Relaxed point defects in LuAlO3 (Pnma)

Each is one defect in a periodic cell, named by the atoms that it adds and removes. Nearby atoms may have rearranged, and its site needn't be the most stable one. Unless it was free, the lattice is the bulk crystal's, which may come from another functional.

One interstitial Li atom (Al16LiLu16O48, charge +1), loosely relaxed in r2SCAN:
81
Lattice="0 0 10.188 -5.3296 -7.3072 5.094 5.3296 -7.3072 5.094" pbc="T T T"
Al -2.66 -3.647 2.566
Lu -0.334 -1.825 2.629
O 1.085 -3.309 3.557
O -1.595 -3.25 4.13
O -0.131 -5.508 4.566
Al -5.31 -7.289 5.12
Lu 3.004 -5.51 5.126
Al 0.156 -3.777 5.053
Lu -2.33 -5.478 5.183
O 0.207 -1.855 5.641
Li -1.399 -2.521 5.797
O 1.605 -6.959 6.096
O -3.751 -6.925 6.133
O 1.627 -4.07 6.109
O -1.077 -6.952 6.609
O 4.258 -6.949 6.624
O -1.05 -4.055 6.598
O -2.546 -9.13 7.158
O 2.794 -9.119 7.214
Al -2.689 -7.294 7.639
Al 2.684 -7.28 7.622
Lu 0.331 -5.505 7.585
Al 2.672 -3.672 7.64
Lu -0.389 -9.135 7.671
Lu -0.261 -1.781 7.864
O -2.819 -5.463 8.116
O 2.518 -5.493 8.138
O 0.999 -7.628 8.62
O 1.038 -10.577 8.652
O -4.267 -7.674 8.681
O 1.086 -3.315 8.668
O -1.612 -10.621 9.16
O 3.722 -7.668 9.2
O -1.626 -7.642 9.153
O -1.592 -3.263 9.153
O -0.152 -12.789 9.707
O -0.193 -5.461 9.723
Lu 2.086 -9.017 9.93
Lu -2.968 -9.126 10.127
Al -0.034 -10.973 10.189
Al -5.318 -7.304 10.207
Al -0.092 -7.271 10.181
Al -0.004 -3.651 10.199
Lu -2.383 -5.451 10.266
Lu 3.02 -5.483 10.278
O 0.04 -9.116 10.649
O 0.147 -1.82 10.652
O 1.575 -11.298 11.198
O 1.561 -6.967 11.161
O -3.743 -6.929 11.229
O 1.583 -4.024 11.201
O -1.078 -11.329 11.716
O -1.109 -6.928 11.71
O 4.267 -6.946 11.721
O -1.078 -3.987 11.734
O 2.861 -9.141 12.143
O -2.533 -9.137 12.272
Lu 0.336 -5.499 12.609
Lu 0.327 -12.775 12.669
Al 2.642 -10.949 12.743
Al -2.663 -7.291 12.745
Al 2.669 -7.333 12.697
Al 2.654 -3.662 12.727
Lu -0.349 -9.14 12.822
O -2.819 -5.453 13.231
O 2.512 -5.501 13.176
O 1.097 -7.698 13.727
O 1.081 -10.59 13.756
O -4.227 -7.635 13.791
O -1.583 -10.613 14.257
O -1.58 -7.668 14.254
O 3.741 -7.675 14.259
O -0.129 -12.778 14.811
Lu -2.982 -9.139 15.2
Lu 2.327 -9.128 15.241
Al 0 -10.952 15.283
Al 0.007 -7.311 15.261
O 0.138 -9.126 15.745
O 1.591 -11.292 16.312
O -1.083 -11.301 16.807
Lu 0.326 -12.768 17.745

One interstitial Li atom (Al16LiLu16O48, charge -1), loosely relaxed in r2SCAN:
81
Lattice="0 0 10.188 -5.3296 -7.3072 5.094 5.3296 -7.3072 5.094" pbc="T T T"
Lu -0.3 -1.837 2.62
O 1.075 -3.319 3.586
O -1.589 -3.304 4.038
Lu -3.164 -5.481 4.619
O -0.168 -5.482 4.708
Al -0.058 -7.277 5.123
Al 5.284 -7.341 5.139
Al -0.058 -3.686 5.124
Al 0.003 -0.013 5.09
Lu 2.988 -5.481 5.17
O 0.13 -1.847 5.566
O 1.627 -6.944 6.136
O 1.626 -4.019 6.137
O -3.775 -7.012 6.16
Li -1.582 -5.481 6.326
O 4.261 -6.969 6.665
O -0.95 -7.066 6.777
O -0.951 -3.896 6.776
O 2.833 -9.121 7.138
O -2.52 -9.146 7.195
Lu 0.474 -5.483 7.624
Lu -0.317 -9.145 7.723
Al -2.65 -7.322 7.662
Al 2.705 -7.323 7.66
Al -2.65 -3.64 7.662
Lu -0.317 -1.816 7.724
O -2.764 -5.481 8.113
O 2.577 -5.481 8.173
O 1.141 -10.685 8.679
O -4.251 -7.677 8.659
O 1.122 -7.684 8.679
O 1.122 -3.277 8.679
O -1.58 -10.618 9.183
O -1.587 -7.689 9.207
O 3.762 -7.698 9.176
O -1.587 -3.273 9.206
O -0.128 -5.481 9.717
O -0.17 -12.788 9.847
Lu -3.028 -9.157 10.091
Lu 2.365 -9.165 10.13
Al -0.045 -10.928 10.233
Al 0.036 -7.323 10.185
Al 0.036 -3.638 10.184
Lu -2.293 -5.481 10.319
Lu 3.037 -5.481 10.327
O 0.175 -9.143 10.64
O 0.175 -1.819 10.64
O -3.714 -7.038 11.137
O 1.62 -6.956 11.209
O 1.619 -4.006 11.21
O 1.555 -11.257 11.254
O -0.978 -7.037 11.7
O 4.26 -6.985 11.72
O -0.979 -3.926 11.699
O -1.07 -11.301 11.757
O -2.496 -9.148 12.231
O 2.81 -9.123 12.289
Lu 0.361 -12.788 12.649
Al -2.599 -7.357 12.636
Al -2.599 -3.606 12.637
Al 2.674 -7.295 12.738
O -2.583 -5.481 12.745
Lu 0.28 -5.48 12.732
Al 2.674 -3.667 12.738
Al -2.626 -10.946 12.753
Lu -0.3 -9.126 12.808
O 2.496 -5.481 13.217
O 1.08 -10.593 13.754
O -4.189 -7.585 13.771
O 1.074 -7.644 13.773
O -1.589 -7.661 14.226
O -1.568 -10.572 14.269
O 3.749 -7.652 14.278
O -0.134 -12.789 14.788
Lu -2.965 -9.105 15.224
Lu 2.302 -9.114 15.186
Al 0.003 -10.95 15.277
O 0.13 -9.115 15.753
O 1.614 -11.231 16.233
O -1.071 -11.285 16.813
Lu 0.429 -12.789 17.694

One interstitial Li atom (Al16LiLu16O48, charge -3), relaxed in r2SCAN:
81
Lattice="0 0 10.188 -5.3296 -7.3072 5.094 5.3296 -7.3072 5.094" pbc="T T T"
Lu -0.192 -1.811 2.562
O 1.123 -3.306 3.621
O -1.438 -3.112 3.927
O -0.201 -5.48 4.653
Al 0.027 -7.298 5.106
Al 5.276 -7.304 5.1
Lu -2.567 -6.109 5.101
Al -0.062 -3.652 5.079
Lu 3.009 -5.402 5.172
Li -2.564 -3.646 5.192
O 0.13 -1.81 5.631
O 1.546 -6.879 6.117
O 1.567 -3.984 6.115
O -4.085 -7.005 6.458
O 4.11 -6.829 6.459
O -1.12 -3.923 6.627
O -1.095 -6.967 6.655
O 2.837 -9.087 7.097
O -2.524 -9.157 7.198
Lu 0.313 -5.442 7.5
Al 2.691 -7.265 7.569
Al 2.703 -10.904 7.664
Al -2.687 -7.333 7.72
Lu -0.312 -9.157 7.783
Lu -0.364 -1.826 7.756
O 2.529 -5.441 8.086
O -2.835 -5.513 8.201
O 1.103 -10.677 8.635
O 1.092 -7.626 8.624
O 1.073 -3.305 8.628
O -4.103 -7.772 8.828
O 4.093 -7.6 8.828
O -1.56 -10.619 9.17
O -1.54 -7.72 9.168
O -1.593 -3.32 9.168
O -0.112 -12.793 9.659
O -0.132 -5.477 9.656
Lu -2.991 -9.193 10.112
Al 0.103 -10.947 10.201
Lu 2.562 -8.489 10.177
Al -5.272 -7.298 10.185
Al -0.023 -7.298 10.177
Lu 2.906 -5.488 10.248
Al 0.023 -3.655 10.17
Lu -2.332 -5.44 10.305
O 0.211 -9.118 10.631
O 0.136 -1.829 10.571
O -3.756 -6.925 11.23
O 1.495 -4.03 11.301
O 1.455 -11.49 11.367
O 1.426 -6.895 11.392
O -1.125 -6.904 11.623
O -1.109 -11.291 11.665
O 4.198 -7.008 11.692
O -1.093 -4.008 11.66
O -2.5 -9.122 12.229
O 2.758 -9.119 12.344
Lu 0.197 -12.791 12.723
Al 2.623 -11.004 12.748
Al -2.659 -10.928 12.738
Al -2.63 -7.318 12.658
Lu 0.257 -5.458 12.698
Al 2.665 -3.671 12.735
Lu -0.253 -9.141 12.773
Al 2.632 -7.284 12.816
O -2.755 -5.483 13.127
O 2.505 -5.479 13.245
O 1.094 -10.589 13.819
O -4.198 -7.596 13.778
O 1.128 -7.698 13.851
O -1.422 -7.704 14.081
O -1.494 -10.569 14.174
O 3.76 -7.673 14.245
O -0.135 -12.772 14.9
Lu 2.334 -9.159 15.183
Lu -2.905 -9.109 15.224
Al -0.021 -10.945 15.305
O 0.133 -9.121 15.817
O 1.595 -11.279 16.306
O -1.076 -11.299 16.838
Lu 0.366 -12.77 17.716

One interstitial Li atom (Al16LiLu16O48, charge -2, atomic moments summing to 0.8 μB), loosely relaxed in r2SCAN:
81
Lattice="0 0 10.188 -5.3296 -7.3072 5.094 5.3296 -7.3072 5.094" pbc="T T T"
Al -2.618 -3.595 2.574
Lu -0.232 -1.772 2.569
O 1.093 -3.302 3.585
O -1.478 -3.063 3.967
O -0.21 -5.478 4.637
Al 0.03 -7.298 5.092
Al 5.268 -7.304 5.098
Lu -2.561 -6.123 5.102
Al -0.068 -3.652 5.074
Lu 3.007 -5.402 5.165
Li -2.571 -3.731 5.18
O 0.13 -1.81 5.633
O 1.549 -6.881 6.103
O 1.564 -3.987 6.1
O -4.076 -7.029 6.445
O 4.114 -6.846 6.479
O -1.121 -3.929 6.626
O -1.087 -6.976 6.657
O 2.832 -9.08 7.102
O -2.516 -9.151 7.206
Lu 0.301 -5.433 7.508
Al 2.671 -7.262 7.559
Al -2.685 -7.335 7.728
Lu -0.306 -9.147 7.774
Lu -0.365 -1.835 7.751
O 2.513 -5.449 8.104
O -2.829 -5.515 8.199
O 1.104 -7.621 8.639
O 1.06 -3.304 8.619
O 1.128 -10.651 8.671
O -4.137 -7.759 8.82
O 4.004 -7.559 8.907
O -1.56 -10.618 9.177
O -1.543 -7.721 9.181
O -1.604 -3.318 9.173
O -0.112 -12.789 9.668
O -0.147 -5.471 9.66
Lu -3.004 -9.197 10.113
Al 0.086 -10.949 10.21
Lu 2.518 -8.6 10.162
Al -5.271 -7.298 10.198
Al -0.018 -7.288 10.175
Al 0.028 -3.654 10.169
Lu 2.97 -5.471 10.254
Lu -2.325 -5.432 10.31
O 0.23 -9.115 10.644
O 0.121 -1.831 10.574
O -3.747 -6.931 11.231
O 1.556 -4.028 11.247
O 1.495 -6.878 11.313
O 1.455 -11.487 11.368
O -1.091 -6.912 11.638
O -1.109 -11.292 11.685
O 4.186 -6.981 11.659
O -1.059 -3.993 11.691
O -2.503 -9.13 12.234
O 2.762 -9.126 12.309
Lu 0.222 -12.793 12.718
Al -2.674 -10.938 12.739
Al -2.618 -7.321 12.655
Lu 0.285 -5.46 12.694
Al 2.668 -3.659 12.736
Al 2.626 -11.009 12.753
Lu -0.274 -9.162 12.778
Al 2.641 -7.28 12.791
O -2.745 -5.483 13.125
O 2.511 -5.471 13.233
O 1.089 -10.583 13.818
O 1.12 -7.681 13.804
O -4.196 -7.592 13.785
O -1.434 -7.717 14.091
O -1.542 -10.615 14.23
O 3.757 -7.668 14.226
O -0.105 -12.765 14.897
Lu -2.929 -9.092 15.232
Lu 2.338 -9.148 15.183
Al -0.001 -10.938 15.309
O 0.141 -9.117 15.804
O 1.607 -11.27 16.323
O -1.072 -11.307 16.831
Lu 0.381 -12.771 17.726

One interstitial Li atom (Al16LiLu16O48, atomic moments summing to 0.7 μB), loosely relaxed in r2SCAN:
81
Lattice="0 0 10.188 -5.3296 -7.3072 5.094 5.3296 -7.3072 5.094" pbc="T T T"
Lu -0.347 -1.827 2.646
O 1.084 -3.311 3.548
O -1.588 -3.263 4.129
O -0.112 -5.511 4.576
Al -5.305 -7.294 5.132
Lu 2.993 -5.547 5.138
Al 0.162 -3.771 5.051
Lu -2.315 -5.451 5.181
O 0.262 -1.848 5.633
Li -1.367 -2.412 5.736
O 1.597 -6.971 6.115
O -3.75 -6.906 6.129
O 1.629 -4.08 6.117
O 4.266 -6.96 6.65
O -1.085 -6.935 6.6
O -1.038 -4.023 6.584
O -2.544 -9.129 7.147
O 2.815 -9.128 7.17
Al -2.698 -7.281 7.623
Lu 0.344 -5.502 7.571
Al 2.664 -10.93 7.686
Lu -0.395 -9.132 7.716
Al 2.667 -7.326 7.676
Lu -0.213 -1.787 7.868
O 2.526 -5.504 8.145
O -2.827 -5.435 8.088
O 1.016 -10.607 8.642
O 0.989 -7.62 8.62
O -4.275 -7.661 8.666
O 1.102 -3.327 8.68
O -1.654 -10.682 9.133
O -1.671 -7.574 9.127
O 3.712 -7.705 9.238
O -1.577 -3.271 9.176
O -0.161 -12.801 9.705
O -0.195 -5.455 9.707
Al -0.078 -11 10.148
Lu -2.908 -9.12 10.128
Al -0.12 -7.25 10.137
Lu 1.938 -9.054 10.168
Al -5.315 -7.311 10.206
Al 0.003 -3.656 10.209
Lu 3.022 -5.508 10.282
Lu -2.386 -5.426 10.25
O -0.205 -9.117 10.468
O 0.181 -1.824 10.661
O 1.562 -11.267 11.183
O 1.537 -6.966 11.172
O -3.737 -6.917 11.229
O 1.582 -4.041 11.204
O -1.082 -11.332 11.704
O -1.111 -6.927 11.692
O 4.275 -6.932 11.728
O -1.072 -3.992 11.736
O 3.003 -9.138 12.229
O -2.546 -9.139 12.276
Lu 0.328 -5.514 12.615
Lu 0.321 -12.762 12.67
Al -2.643 -10.981 12.741
Al 2.658 -10.922 12.742
Lu -0.273 -9.132 12.702
Al -2.648 -7.291 12.747
Al 2.681 -7.347 12.717
Al 2.645 -3.677 12.715
O -2.807 -5.451 13.234
O 2.502 -5.521 13.176
O 1.093 -10.585 13.764
O 1.111 -7.698 13.752
O -4.21 -7.624 13.801
O -1.577 -10.632 14.259
O -1.572 -7.653 14.253
O 3.756 -7.671 14.288
O -0.121 -12.784 14.81
Lu -2.945 -9.139 15.18
Lu 2.315 -9.13 15.222
Al -0.005 -10.942 15.274
Al 0 -7.328 15.262
O 0.132 -9.132 15.78
O 1.585 -11.29 16.317
O -1.086 -11.315 16.798
Lu 0.342 -12.769 17.741
